Relaxed point defects in MgSiO3 (R-3)

Each is one defect in a periodic cell, named by the atoms that it adds and removes. Nearby atoms may have rearranged, and its site needn't be the most stable one. Unless it was free, the lattice is the bulk crystal's, which may come from another functional.

One O vacancy (Mg16O47Si16, charge +2), loosely relaxed in r2SCAN:
79
Lattice="-4.7308 -8.194 0 -9.4616 0 0 -4.7308 -2.7313 -9.0414" pbc="T T T"
Si -14.175 -8.184 -8.936
Si -9.445 -8.216 -8.908
Si -11.819 -4.109 -8.888
Si -7.082 -4.095 -8.94
O -13.221 -9.365 -8.052
O -13.604 -6.773 -8.052
O -8.815 -6.801 -8.079
O -6.165 -5.314 -8.065
O -8.607 -4.31 -8.055
O -8.513 -9.426 -8.02
O -15.684 -8.411 -8.042
O -10.954 -8.387 -8.041
O -10.87 -5.317 -7.996
O -13.347 -4.291 -8.038
O -11.215 -2.717 -7.986
O -6.511 -2.688 -8.043
Mg -9.385 -2.665 -7.297
Mg -7.036 -6.86 -7.158
Mg -11.838 -6.844 -7.161
Mg -4.74 -2.727 -7.154
Mg -9.368 -5.627 -6.562
Mg -14.203 -5.436 -6.462
Mg -16.561 -9.579 -6.405
Mg -11.834 -9.556 -6.448
O -8.17 -2.961 -5.572
O -14.749 -9.631 -5.517
O -10.082 -9.592 -5.519
O -12.672 -7.983 -5.524
O -7.95 -8.007 -5.521
O -15.127 -6.957 -5.539
O -10.391 -6.938 -5.506
O -12.394 -5.453 -5.526
O -7.714 -5.524 -5.522
O -5.62 -3.892 -5.515
O -12.791 -2.915 -5.502
Si -14.197 -8.129 -4.657
Si -9.464 -8.181 -4.635
Si -7.122 -4.141 -4.643
Si -12.093 -4.138 -4.497
Si -11.818 -6.844 -4.393
Si -7.113 -6.84 -4.402
Si -4.825 -2.687 -4.401
Si -9.334 -2.587 -4.318
O -10.921 -3.021 -3.822
O -6.159 -8.06 -3.545
O -10.9 -8.033 -3.515
O -13.353 -6.98 -3.546
O -8.619 -7.026 -3.52
O -11.28 -5.385 -3.518
O -6.53 -5.415 -3.527
O -8.575 -3.938 -3.543
O -6.335 -2.897 -3.55
O -8.826 -1.258 -3.476
O -4.159 -1.324 -3.525
O -3.902 -3.918 -3.435
Mg -9.471 -5.47 -2.612
Mg -4.785 -5.492 -2.569
Mg -2.365 -1.382 -2.644
Mg -7.054 -1.334 -2.544
Mg -14.171 -8.188 -1.875
Mg -9.438 -8.189 -1.897
Mg -7.099 -4.089 -1.892
Mg -11.844 -4.156 -1.78
O -12.396 -8.249 -0.963
O -7.677 -8.242 -1.001
O -10.299 -6.644 -0.991
O -5.57 -6.644 -0.998
O -12.763 -5.652 -0.993
O -8.017 -5.606 -1.018
O -10.043 -4.142 -1.02
O -5.322 -4.148 -0.995
O -7.925 -2.539 -0.984
O -3.198 -2.534 -1.034
O -10.382 -1.53 -1.042
O -5.648 -1.515 -0.984
Si -4.714 -2.739 -0.155
Si -11.815 -6.84 -0.1
Si -7.081 -6.819 -0.138
Si -9.452 -2.728 -0.13

One Si vacancy (Mg16O48Si15, charge -4), loosely relaxed in r2SCAN:
79
Lattice="-4.7308 -8.194 0 -9.4616 0 0 -4.7308 -2.7313 -9.0414" pbc="T T T"
Si -14.19 -8.196 -8.915
Si -9.454 -8.21 -8.927
Si -11.841 -4.097 -8.927
Si -7.085 -4.087 -8.927
O -11 -8.361 -8.091
O -6.18 -5.351 -8.09
O -11.198 -2.682 -8.09
O -13.272 -9.42 -8.032
O -8.532 -9.432 -8.046
O -15.709 -8.379 -8.033
O -13.589 -6.789 -8.033
O -8.864 -6.786 -8.039
O -10.901 -5.319 -8.038
O -13.36 -4.283 -8.046
O -8.613 -4.288 -8.038
O -6.487 -2.677 -8.046
Mg -11.803 -6.839 -7.083
Mg -7.098 -6.808 -7.083
Mg -9.478 -2.748 -7.083
Mg -4.729 -2.733 -6.774
Mg -11.826 -9.585 -6.397
Mg -16.574 -9.55 -6.398
Mg -14.17 -5.455 -6.399
Mg -9.459 -5.464 -6.36
O -10.089 -9.415 -5.715
O -5.726 -4.036 -5.718
O -12.566 -2.944 -5.716
O -14.778 -9.597 -5.532
O -12.684 -8.006 -5.532
O -7.919 -7.986 -5.515
O -15.11 -6.986 -5.533
O -10.392 -6.942 -5.507
O -12.413 -5.539 -5.516
O -7.713 -5.532 -5.506
O -10.275 -3.918 -5.506
O -8.048 -2.871 -5.516
Si -9.474 -8.335 -4.649
Si -14.19 -8.196 -4.648
Si -11.939 -4.017 -4.649
Si -6.967 -4.041 -4.649
Si -11.788 -6.798 -4.388
Si -7.141 -6.815 -4.388
Si -9.449 -2.783 -4.386
O -6.168 -8.063 -3.528
O -10.945 -8.036 -3.519
O -13.355 -7.015 -3.529
O -8.609 -6.938 -3.51
O -11.161 -5.464 -3.51
O -6.488 -5.466 -3.521
O -8.61 -3.993 -3.508
O -10.944 -2.89 -3.52
O -8.855 -1.316 -3.528
O -3.632 -4.05 -3.447
O -6.418 -3.025 -3.448
O -4.137 -1.124 -3.447
Mg -4.721 -5.366 -2.702
Mg -7.012 -1.423 -2.703
Mg -2.452 -1.41 -2.701
Mg -9.461 -5.466 -2.62
Mg -14.19 -8.196 -1.954
Mg -9.446 -8.182 -1.967
Mg -11.82 -4.117 -1.969
Mg -7.114 -4.094 -1.97
O -12.429 -8.246 -1.006
O -7.693 -8.229 -0.979
O -10.303 -6.638 -0.987
O -5.567 -6.646 -1.007
O -12.738 -5.613 -0.98
O -8.024 -5.608 -0.988
O -5.322 -4.151 -0.989
O -10.054 -4.149 -0.986
O -7.95 -2.554 -0.979
O -3.205 -2.538 -0.989
O -10.385 -1.503 -1.007
O -5.661 -1.512 -0.989
Si -11.836 -6.842 -0.11
Si -7.079 -6.833 -0.11
Si -9.465 -2.719 -0.11
Si -4.729 -2.733 -0.125

One Si vacancy (Mg16O48Si15, charge -3, atomic moments summing to 0.9 μB), loosely relaxed in r2SCAN:
79
Lattice="-4.7308 -8.194 0 -9.4616 0 0 -4.7308 -2.7313 -9.0414" pbc="T T T"
Si -14.191 -8.197 -8.912
Si -9.454 -8.211 -8.923
Si -11.841 -4.096 -8.923
Si -7.084 -4.088 -8.924
O -10.997 -8.364 -8.084
O -6.179 -5.347 -8.083
O -11.203 -2.684 -8.083
O -13.269 -9.42 -8.032
O -8.533 -9.432 -8.045
O -15.71 -8.382 -8.033
O -13.591 -6.787 -8.034
O -8.865 -6.785 -8.042
O -10.899 -5.319 -8.041
O -13.359 -4.283 -8.046
O -8.613 -4.289 -8.042
O -6.486 -2.678 -8.046
Mg -11.809 -6.837 -7.096
Mg -7.097 -6.813 -7.095
Mg -9.475 -2.746 -7.096
Mg -4.728 -2.73 -6.813
Mg -11.829 -9.583 -6.406
Mg -16.572 -9.549 -6.404
Mg -14.172 -5.456 -6.406
Mg -9.459 -5.465 -6.386
O -10.086 -9.42 -5.694
O -5.716 -4.021 -5.699
O -12.582 -2.942 -5.695
O -14.777 -9.6 -5.53
O -12.681 -8.004 -5.53
O -7.923 -7.987 -5.513
O -15.113 -6.985 -5.53
O -10.387 -6.941 -5.502
O -12.411 -5.537 -5.519
O -7.717 -5.532 -5.508
O -10.271 -3.923 -5.505
O -8.045 -2.874 -5.516
Si -9.476 -8.301 -4.654
Si -6.993 -4.069 -4.669
Si -11.906 -4.027 -4.667
Si -14.191 -8.196 -4.649
Si -11.803 -6.807 -4.395
Si -7.129 -6.822 -4.392
Si -9.451 -2.766 -4.394
O -6.167 -8.062 -3.527
O -10.938 -8.031 -3.519
O -13.354 -7.017 -3.529
O -8.608 -6.955 -3.509
O -6.49 -5.457 -3.525
O -11.185 -5.444 -3.516
O -3.636 -4.066 -3.458
O -8.579 -3.98 -3.509
O -6.426 -3.02 -3.459
O -10.947 -2.898 -3.522
O -8.854 -1.317 -3.529
O -4.136 -1.126 -3.453
Mg -4.728 -5.401 -2.676
Mg -7.032 -1.4 -2.677
Mg -2.43 -1.401 -2.682
Mg -9.461 -5.465 -2.613
Mg -14.191 -8.198 -1.942
Mg -9.453 -8.181 -1.943
Mg -11.815 -4.106 -1.941
Mg -7.107 -4.107 -1.941
O -12.425 -8.246 -1.008
O -7.691 -8.233 -0.982
O -10.305 -6.635 -0.989
O -5.569 -6.643 -1.008
O -12.741 -5.612 -0.984
O -8.025 -5.612 -0.988
O -5.318 -4.151 -0.995
O -10.05 -4.149 -0.989
O -7.946 -2.551 -0.984
O -3.207 -2.536 -0.995
O -10.386 -1.508 -1.009
O -5.662 -1.513 -0.995
Si -11.836 -6.841 -0.111
Si -7.08 -6.834 -0.111
Si -9.463 -2.72 -0.111
Si -4.729 -2.733 -0.128

One interstitial O atom (Mg16O49Si16, charge -2), loosely relaxed in r2SCAN:
81
Lattice="-4.7308 -8.194 0 -9.4616 0 0 -4.7308 -2.7313 -9.0414" pbc="T T T"
Si -14.176 -8.201 -8.888
Si -9.457 -8.171 -8.948
Si -11.831 -4.104 -8.897
Si -7.082 -4.074 -8.944
O -6.446 -2.608 -8.268
O -10.968 -8.359 -8.06
O -6.183 -5.353 -8.104
O -13.251 -9.43 -8.037
O -8.52 -9.389 -8.024
O -15.698 -8.391 -8.017
O -13.604 -6.779 -8.013
O -8.846 -6.761 -8.032
O -10.891 -5.313 -8.012
O -13.348 -4.288 -8.029
O -8.602 -4.248 -8.026
O -11.253 -2.688 -8.008
Mg -4.753 -2.682 -7.193
Mg -11.852 -6.847 -7.095
Mg -7.06 -6.833 -7.072
Mg -9.481 -2.705 -7.088
Mg -11.753 -9.692 -6.436
Mg -16.608 -9.588 -6.367
Mg -9.439 -5.471 -6.383
Mg -14.27 -5.286 -6.292
O -6.135 -3.594 -6.266
O -14.833 -9.603 -5.511
O -9.987 -9.608 -5.519
O -12.667 -8.041 -5.521
O -7.936 -8 -5.496
O -15.124 -6.975 -5.485
O -10.387 -7 -5.518
O -12.393 -5.526 -5.466
O -10.317 -3.929 -5.502
O -12.787 -2.962 -5.456
O -8.149 -2.817 -5.495
O -7.664 -5.516 -5.44
Si -6.946 -4.005 -4.873
Si -14.205 -8.208 -4.652
Si -9.467 -8.238 -4.639
Si -11.766 -4.126 -4.558
O -5.237 -4.526 -4.538
Si -11.822 -6.856 -4.389
Si -9.427 -2.736 -4.354
Si -7.118 -6.84 -4.287
Si -4.662 -2.842 -4.253
O -6.283 -2.826 -3.562
O -10.926 -8.086 -3.517
O -6.172 -8.127 -3.521
O -8.695 -7.093 -3.518
O -13.34 -7.028 -3.514
O -11.171 -5.461 -3.494
O -8.51 -3.927 -3.501
O -10.894 -2.922 -3.495
O -8.864 -1.296 -3.511
O -4.131 -1.344 -3.488
O -3.553 -3.829 -3.271
O -6.709 -5.679 -3.175
Mg -4.781 -5.398 -2.784
Mg -9.372 -5.463 -2.625
Mg -7.134 -1.355 -2.589
Mg -2.368 -1.417 -2.606
Mg -7.101 -4.112 -1.983
Mg -14.216 -8.159 -1.926
Mg -9.485 -8.2 -1.926
Mg -11.775 -4.11 -1.809
O -7.711 -8.225 -1.081
O -12.434 -8.239 -0.974
O -10.307 -6.652 -0.968
O -5.536 -6.584 -1.023
O -12.728 -5.6 -0.966
O -8.04 -5.582 -0.961
O -10.023 -4.162 -0.981
O -5.315 -4.102 -0.997
O -7.925 -2.55 -0.973
O -3.207 -2.514 -0.97
O -10.366 -1.529 -1.027
O -5.663 -1.493 -0.968
Si -7.082 -6.804 -0.189
Si -11.824 -6.822 -0.094
Si -9.46 -2.744 -0.096
Si -4.721 -2.712 -0.096

One interstitial O atom (Mg16O49Si16, charge -1, atomic moments summing to 0.9 μB), loosely relaxed in r2SCAN:
81
Lattice="-4.7308 -8.194 0 -9.4616 0 0 -4.7308 -2.7313 -9.0414" pbc="T T T"
Si -14.185 -8.201 -8.898
Si -9.463 -8.185 -8.934
Si -11.832 -4.099 -8.898
Si -7.093 -4.092 -8.937
O -6.482 -2.642 -8.156
O -6.186 -5.376 -8.126
O -13.26 -9.42 -8.031
O -8.533 -9.405 -8.025
O -15.709 -8.385 -8.024
O -10.974 -8.382 -8.041
O -13.599 -6.781 -8.022
O -8.864 -6.775 -8.034
O -10.898 -5.316 -8.02
O -13.354 -4.29 -8.024
O -8.606 -4.273 -8.022
O -11.245 -2.686 -8.012
Mg -11.833 -6.845 -7.113
Mg -7.092 -6.827 -7.093
Mg -9.466 -2.72 -7.094
Mg -4.747 -2.706 -7.146
Mg -16.574 -9.577 -6.392
Mg -11.791 -9.61 -6.404
Mg -9.475 -5.474 -6.4
Mg -14.2 -5.415 -6.39
O -6.155 -3.774 -6.219
O -10.014 -9.668 -5.48
O -14.816 -9.587 -5.498
O -12.676 -8.011 -5.516
O -7.945 -8.029 -5.487
O -15.141 -6.97 -5.498
O -10.381 -7.025 -5.518
O -7.729 -5.553 -5.459
O -12.357 -5.519 -5.493
O -10.298 -3.908 -5.502
O -8.108 -2.814 -5.481
O -12.736 -2.908 -5.446
O -5.123 -4.406 -4.757
Si -7.044 -4.09 -4.721
Si -14.205 -8.184 -4.638
Si -9.466 -8.237 -4.623
Si -11.761 -4.109 -4.577
Si -11.815 -6.841 -4.391
Si -9.436 -2.711 -4.367
Si -7.13 -6.839 -4.337
Si -4.635 -2.787 -4.255
O -10.919 -8.081 -3.515
O -6.174 -8.061 -3.502
O -8.664 -7.069 -3.5
O -13.344 -6.998 -3.522
O -11.176 -5.447 -3.504
O -8.517 -3.92 -3.503
O -10.905 -2.915 -3.491
O -6.253 -2.891 -3.532
O -8.866 -1.279 -3.501
O -4.126 -1.324 -3.467
O -6.652 -5.501 -3.367
O -3.595 -3.852 -3.287
Mg -4.756 -5.396 -2.723
Mg -9.404 -5.456 -2.616
Mg -7.116 -1.371 -2.595
Mg -2.347 -1.388 -2.596
Mg -14.195 -8.159 -1.912
Mg -9.475 -8.195 -1.903
Mg -7.108 -4.102 -1.928
Mg -11.784 -4.106 -1.817
O -12.426 -8.24 -0.975
O -7.703 -8.234 -1.035
O -10.309 -6.645 -0.972
O -5.568 -6.602 -1.016
O -12.746 -5.61 -0.975
O -8.029 -5.604 -0.975
O -10.016 -4.161 -0.998
O -5.325 -4.122 -0.994
O -7.934 -2.541 -0.978
O -3.214 -2.52 -0.979
O -10.372 -1.511 -1.018
O -5.663 -1.502 -0.972
Si -11.828 -6.825 -0.098
Si -7.093 -6.823 -0.148
Si -9.465 -2.738 -0.117
Si -4.727 -2.722 -0.102

One interstitial Si atom (Mg16O48Si17, charge +4), loosely relaxed in r2SCAN:
81
Lattice="-4.7308 -8.194 0 -9.4616 0 0 -4.7308 -2.7313 -9.0414" pbc="T T T"
Si -9.465 -5.482 -8.972
Si -9.431 -8.314 -8.869
Si -14.199 -8.212 -8.919
Si -11.942 -4.093 -8.868
Si -7.029 -4.032 -8.871
O -13.258 -9.425 -8.051
O -15.717 -8.42 -8.05
O -10.97 -8.365 -8.075
O -13.617 -6.792 -8.052
O -8.91 -6.828 -8.066
O -10.91 -5.284 -8.07
O -6.216 -5.341 -8.076
O -8.574 -4.326 -8.07
O -11.212 -2.735 -8.075
O -8.507 -9.465 -8.013
O -13.4 -4.318 -8.013
O -6.494 -2.657 -8.014
Mg -4.737 -2.748 -7.201
Mg -7.091 -6.872 -7.146
Mg -11.856 -6.838 -7.15
Mg -9.446 -2.732 -7.148
Mg -16.535 -9.584 -6.425
Mg -11.836 -9.552 -6.424
Mg -14.213 -5.5 -6.425
Mg -9.458 -5.489 -6.374
O -10.423 -6.963 -5.559
O -7.703 -5.571 -5.554
O -10.255 -3.915 -5.566
O -14.775 -9.633 -5.523
O -10.016 -9.6 -5.508
O -7.959 -8.06 -5.497
O -12.677 -8.006 -5.523
O -15.134 -6.999 -5.524
O -12.444 -5.495 -5.505
O -5.623 -3.907 -5.506
O -12.745 -2.949 -5.505
O -7.981 -2.886 -5.494
Si -14.197 -8.211 -4.654
Si -9.498 -8.115 -4.701
Si -7.167 -4.193 -4.696
Si -11.709 -4.139 -4.714
Si -4.728 -2.756 -4.605
Si -7.086 -6.87 -4.407
Si -11.857 -6.848 -4.411
Si -9.445 -2.725 -4.409
O -10.861 -8.06 -3.551
O -10.998 -2.986 -3.554
O -6.156 -8.03 -3.507
O -13.327 -7.07 -3.511
O -8.623 -7.063 -3.539
O -11.255 -5.418 -3.544
O -6.535 -5.401 -3.547
O -8.518 -3.961 -3.537
O -8.913 -1.339 -3.506
O -4 -3.912 -3.363
O -6.125 -2.812 -3.371
O -4.1 -1.52 -3.372
Mg -4.798 -5.614 -2.624
Mg -9.467 -5.481 -2.646
Mg -2.225 -1.373 -2.63
Mg -7.185 -1.262 -2.625
Si -4.743 -2.75 -2.265
Mg -14.2 -8.213 -1.886
Mg -9.403 -8.078 -1.903
Mg -11.75 -4.234 -1.909
Mg -7.25 -4.128 -1.901
O -5.379 -3.978 -1.157
O -3.356 -2.688 -1.165
O -5.486 -1.581 -1.168
O -12.409 -8.273 -0.992
O -7.666 -8.292 -0.983
O -10.338 -6.622 -1.024
O -5.578 -6.631 -0.991
O -8.046 -5.664 -1.023
O -12.803 -5.632 -0.982
O -10.021 -4.159 -1.025
O -7.934 -2.514 -0.981
O -10.417 -1.539 -0.993
Si -11.806 -6.847 -0.123
Si -7.114 -6.823 -0.124
Si -9.483 -2.773 -0.124

One interstitial Si atom (Mg16O48Si17, charge +3, atomic moments summing to 0.8 μB), loosely relaxed in r2SCAN:
81
Lattice="-4.7308 -8.194 0 -9.4616 0 0 -4.7308 -2.7313 -9.0414" pbc="T T T"
Si -9.463 -8.263 -8.897
Si -14.197 -8.211 -8.918
Si -9.464 -5.479 -8.903
Si -11.878 -4.09 -8.894
Si -7.054 -4.086 -8.892
O -13.274 -9.441 -8.056
O -15.722 -8.394 -8.057
O -10.989 -8.393 -8.065
O -13.592 -6.799 -8.056
O -6.177 -5.342 -8.059
O -11.228 -2.703 -8.063
O -8.523 -9.439 -8.049
O -8.906 -6.827 -8.004
O -10.911 -5.292 -8.002
O -13.366 -4.317 -8.048
O -8.578 -4.32 -8.001
O -6.506 -2.683 -8.047
Mg -4.732 -2.748 -7.259
Mg -11.843 -6.856 -7.129
Mg -7.089 -6.851 -7.129
Mg -9.468 -2.735 -7.128
Mg -16.55 -9.569 -6.445
Mg -11.844 -9.574 -6.446
Mg -14.194 -5.494 -6.444
Mg -9.47 -5.483 -6.312
O -10.03 -9.599 -5.57
O -5.625 -3.908 -5.567
O -12.752 -2.939 -5.576
O -14.801 -9.625 -5.518
O -12.671 -8.031 -5.517
O -7.942 -8.03 -5.513
O -15.119 -6.983 -5.518
O -10.408 -6.988 -5.526
O -12.432 -5.529 -5.513
O -7.695 -5.548 -5.528
O -10.297 -3.913 -5.525
O -8.021 -2.888 -5.509
Si -14.197 -8.213 -4.656
Si -9.466 -8.163 -4.678
Si -11.787 -4.14 -4.679
Si -7.148 -4.148 -4.681
Si -4.734 -2.75 -4.668
Si -11.836 -6.863 -4.404
Si -7.084 -6.847 -4.404
Si -9.479 -2.736 -4.403
O -10.858 -8.085 -3.531
O -6.152 -8.015 -3.509
O -13.315 -7.085 -3.51
O -8.613 -7.053 -3.527
O -11.252 -5.434 -3.529
O -6.517 -5.387 -3.533
O -8.529 -3.956 -3.528
O -3.918 -3.974 -3.533
O -11.024 -2.973 -3.531
O -6.183 -2.843 -3.506
O -4.083 -1.431 -3.531
O -8.928 -1.345 -3.51
Mg -4.764 -5.613 -2.644
Mg -9.465 -5.481 -2.648
Mg -7.2 -1.292 -2.64
Mg -2.244 -1.344 -2.638
Si -4.733 -2.75 -2.263
Mg -14.197 -8.212 -1.885
Mg -9.437 -8.082 -1.891
Mg -11.733 -4.205 -1.893
Mg -7.229 -4.156 -1.893
O -12.409 -8.26 -1.005
O -7.685 -8.307 -0.998
O -10.347 -6.609 -1.022
O -5.588 -6.638 -1.007
O -8.05 -5.679 -1.023
O -12.804 -5.609 -1.003
O -10.003 -4.154 -1.023
O -5.386 -4.06 -1.013
O -3.271 -2.657 -1.004
O -7.909 -2.526 -1
O -10.401 -1.542 -1.004
O -5.548 -1.535 -1.01
Si -11.826 -6.829 -0.129
Si -7.117 -6.848 -0.129
Si -9.456 -2.763 -0.128

O in place of one Mg atom (Mg15O49Si16, charge +2, atomic moments summing to 1.8 μB), loosely relaxed in r2SCAN:
80
Lattice="-4.7308 -8.194 0 -9.4616 0 0 -4.7308 -2.7313 -9.0414" pbc="T T T"
Si -9.585 -8.129 -9.006
Si -11.711 -4.051 -8.977
Si -14.187 -8.19 -8.919
Si -7.128 -4.093 -8.932
O -15.752 -8.399 -8.07
O -10.986 -8.39 -8.053
O -13.647 -6.707 -8.06
O -6.138 -5.284 -8.061
O -11.113 -2.667 -8.102
O -6.622 -2.684 -8.053
O -8.532 -9.691 -7.953
O -13.282 -9.376 -8.046
O -8.899 -6.835 -8.045
O -10.931 -5.306 -8.047
O -8.628 -4.326 -8.038
O -13.266 -3.9 -7.879
O -4.421 -2.697 -7.526
Mg -11.864 -6.847 -7.116
Mg -7.1 -6.814 -7.125
Mg -9.385 -2.724 -7.105
Mg -16.521 -9.556 -6.403
Mg -11.676 -9.637 -6.424
Mg -9.472 -5.474 -6.408
Mg -14.254 -5.377 -6.392
O -14.767 -9.617 -5.528
O -12.655 -8.029 -5.523
O -7.941 -8.005 -5.545
O -15.116 -6.972 -5.534
O -10.406 -6.981 -5.519
O -12.437 -5.486 -5.536
O -7.687 -5.509 -5.529
O -10.3 -3.922 -5.499
O -8.008 -2.883 -5.504
O -10.038 -9.597 -5.417
O -5.567 -3.915 -5.406
O -12.648 -2.813 -5.346
Si -14.189 -8.196 -4.664
Si -9.454 -8.195 -4.647
Si -11.796 -4.173 -4.593
Si -7.103 -4.109 -4.617
Si -11.826 -6.863 -4.401
Si -7.098 -6.837 -4.409
Si -9.442 -2.725 -4.415
Si -4.785 -2.732 -4.369
O -10.883 -8.027 -3.498
O -6.161 -8.048 -3.536
O -13.339 -7.032 -3.523
O -8.61 -7.039 -3.538
O -11.242 -5.438 -3.505
O -6.568 -5.43 -3.495
O -3.801 -3.977 -3.481
O -8.556 -3.939 -3.5
O -10.993 -2.915 -3.535
O -6.283 -2.921 -3.452
O -8.88 -1.323 -3.513
O -4.116 -1.345 -3.486
Mg -4.8 -5.483 -2.701
Mg -7.101 -1.325 -2.679
Mg -9.445 -5.487 -2.649
Mg -2.356 -1.351 -2.618
Mg -9.446 -8.206 -1.956
Mg -14.186 -8.189 -1.93
Mg -11.924 -4.155 -1.901
Mg -7.139 -4.034 -1.901
O -10.114 -4.178 -1.056
O -12.377 -8.239 -1.016
O -7.716 -8.239 -1.021
O -10.27 -6.625 -1.048
O -5.596 -6.645 -0.993
O -8.031 -5.567 -0.991
O -5.341 -4.128 -1.033
O -3.203 -2.56 -0.979
O -10.4 -1.499 -1.004
O -5.647 -1.537 -1.035
O -12.799 -5.684 -0.874
O -8.02 -2.472 -0.847
Si -11.709 -6.863 -0.19
Si -9.598 -2.818 -0.226
Si -7.139 -6.824 -0.137
Si -4.723 -2.736 -0.117

O in place of one Mg atom (Mg15O49Si16, charge -2), loosely relaxed in r2SCAN:
80
Lattice="-4.7308 -8.194 0 -9.4616 0 0 -4.7308 -2.7313 -9.0414" pbc="T T T"
Si -7.109 -4.117 -8.951
Si -14.234 -8.202 -8.941
Si -11.861 -4.132 -8.909
O -8.689 -9.487 -8.404
O -6.577 -2.712 -8.2
O -13.33 -9.433 -8.137
O -15.798 -8.417 -8.081
O -11.028 -8.403 -8.13
O -13.636 -6.822 -8.06
O -8.881 -6.836 -8.063
O -6.185 -5.319 -8.057
O -13.337 -4.354 -8.094
O -11.276 -2.685 -8.054
O -10.919 -5.37 -8.02
O -8.643 -4.304 -8.032
Mg -11.898 -6.946 -7.099
Mg -7.07 -6.844 -7.119
Mg -9.423 -2.678 -7.112
O -9.072 -9.786 -7.039
Mg -11.169 -9.949 -6.595
Mg -14.165 -5.194 -6.473
Mg -16.688 -9.699 -6.372
Mg -9.489 -5.48 -6.42
O -14.811 -9.611 -5.528
O -12.642 -8.022 -5.504
O -7.92 -8.01 -5.463
O -10.371 -6.993 -5.479
O -15.09 -6.934 -5.539
O -12.418 -5.513 -5.495
O -7.695 -5.512 -5.528
O -10.298 -3.905 -5.506
O -7.992 -2.868 -5.522
O -5.609 -3.852 -5.427
O -12.71 -2.91 -5.303
O -10.128 -9.572 -5.131
Si -14.166 -8.192 -4.682
Si -11.809 -4.119 -4.578
Si -7.097 -4.089 -4.619
Si -9.436 -8.177 -4.532
Si -11.823 -6.853 -4.394
Si -7.075 -6.831 -4.412
Si -9.447 -2.726 -4.408
Si -4.709 -2.735 -4.308
O -6.14 -8.045 -3.543
O -13.34 -7.036 -3.523
O -8.596 -6.997 -3.503
O -11.221 -5.421 -3.516
O -6.52 -5.43 -3.529
O -8.538 -3.963 -3.535
O -10.929 -2.951 -3.468
O -8.864 -1.325 -3.535
O -10.888 -7.975 -3.412
O -3.81 -3.989 -3.409
O -6.254 -2.972 -3.401
O -4.082 -1.316 -3.36
Mg -4.755 -5.503 -2.667
Mg -9.469 -5.462 -2.613
Mg -7.094 -1.37 -2.635
Mg -2.31 -1.361 -2.613
Mg -14.193 -8.19 -1.892
Mg -9.49 -8.227 -1.884
Mg -11.854 -4.097 -1.9
Mg -7.107 -4.114 -1.923
O -12.395 -8.284 -1.059
O -7.73 -8.266 -1.092
O -5.678 -6.592 -1.14
O -12.779 -5.632 -1.089
O -8.073 -5.605 -1.055
O -10.335 -6.637 -1.035
O -10.092 -4.155 -1.001
O -5.348 -4.118 -1.015
O -7.951 -2.578 -1.039
O -3.225 -2.566 -0.967
O -10.399 -1.54 -1.039
O -5.671 -1.525 -0.953
Si -11.827 -6.865 -0.192
Si -7.165 -6.858 -0.19
Si -9.458 -2.736 -0.124
Si -4.747 -2.733 -0.093
Si -4.827 -5.429 0

O in place of one Mg atom (Mg15O49Si16, charge -4), loosely relaxed in r2SCAN:
80
Lattice="-4.7308 -8.194 0 -9.4616 0 0 -4.7308 -2.7313 -9.0414" pbc="T T T"
Si -9.475 -8.192 -9.016
Si -11.831 -4.082 -9.026
Si -7.095 -4.088 -9.003
Si -14.199 -8.186 -8.933
O -8.541 -9.349 -8.252
O -13.295 -4.304 -8.249
O -6.568 -2.702 -8.231
O -13.291 -9.421 -8.106
O -15.725 -8.351 -8.116
O -10.968 -8.406 -8.074
O -13.58 -6.781 -8.118
O -8.842 -6.771 -8.066
O -10.914 -5.336 -8.07
O -6.152 -5.268 -8.072
O -8.641 -4.261 -8.064
O -11.276 -2.678 -8.086
Mg -11.899 -6.886 -7.1
Mg -6.998 -6.827 -7.104
Mg -9.514 -2.641 -7.103
Mg -11.266 -9.977 -6.577
Mg -17.276 -9.841 -6.598
Mg -14.104 -4.65 -6.606
Mg -9.465 -5.465 -6.44
O -4.772 -2.682 -6.327
O -14.68 -9.648 -5.526
O -8.11 -8.089 -5.51
O -12.704 -7.887 -5.528
O -15.225 -7.063 -5.524
O -10.442 -6.898 -5.483
O -7.739 -5.592 -5.484
O -12.422 -5.345 -5.514
O -10.218 -3.91 -5.483
O -7.886 -2.967 -5.502
O -12.38 -2.64 -5.067
O -10.535 -9.403 -4.98
O -5.538 -4.375 -5.032
Si -14.202 -8.197 -4.718
Si -9.588 -8.131 -4.513
Si -7.099 -4.233 -4.516
Si -11.721 -4.033 -4.522
Si -4.741 -2.731 -4.546
Si -7.146 -6.935 -4.403
Si -11.902 -6.739 -4.404
Si -9.362 -2.719 -4.404
O -13.43 -6.956 -3.554
O -8.783 -1.283 -3.553
O -6.192 -8.146 -3.546
O -8.663 -7.025 -3.506
O -11.222 -5.372 -3.511
O -8.519 -3.987 -3.505
O -6.682 -5.596 -3.364
O -3.708 -3.889 -3.401
O -6.25 -3.053 -3.397
O -10.756 -2.974 -3.367
O -4.23 -1.268 -3.416
O -10.969 -7.789 -3.347
Mg -4.807 -5.361 -2.791
Mg -2.413 -1.462 -2.757
Mg -6.971 -1.351 -2.826
Mg -9.47 -5.463 -2.608
Mg -14.191 -8.188 -1.959
Mg -9.486 -8.181 -1.896
Mg -11.818 -4.079 -1.898
Mg -7.101 -4.112 -1.893
O -12.388 -8.221 -1.089
O -7.722 -8.246 -1.119
O -5.611 -6.611 -1.081
O -12.757 -5.577 -1.129
O -7.926 -2.546 -1.129
O -10.401 -1.535 -1.079
O -10.304 -6.616 -1.022
O -8.042 -5.606 -1.023
O -10.054 -4.143 -1.026
O -5.336 -4.129 -0.997
O -3.217 -2.543 -0.993
O -5.648 -1.507 -1.004
Si -7.119 -6.852 -0.182
Si -11.849 -6.79 -0.19
Si -9.428 -2.723 -0.186
Si -4.735 -2.727 -0.105
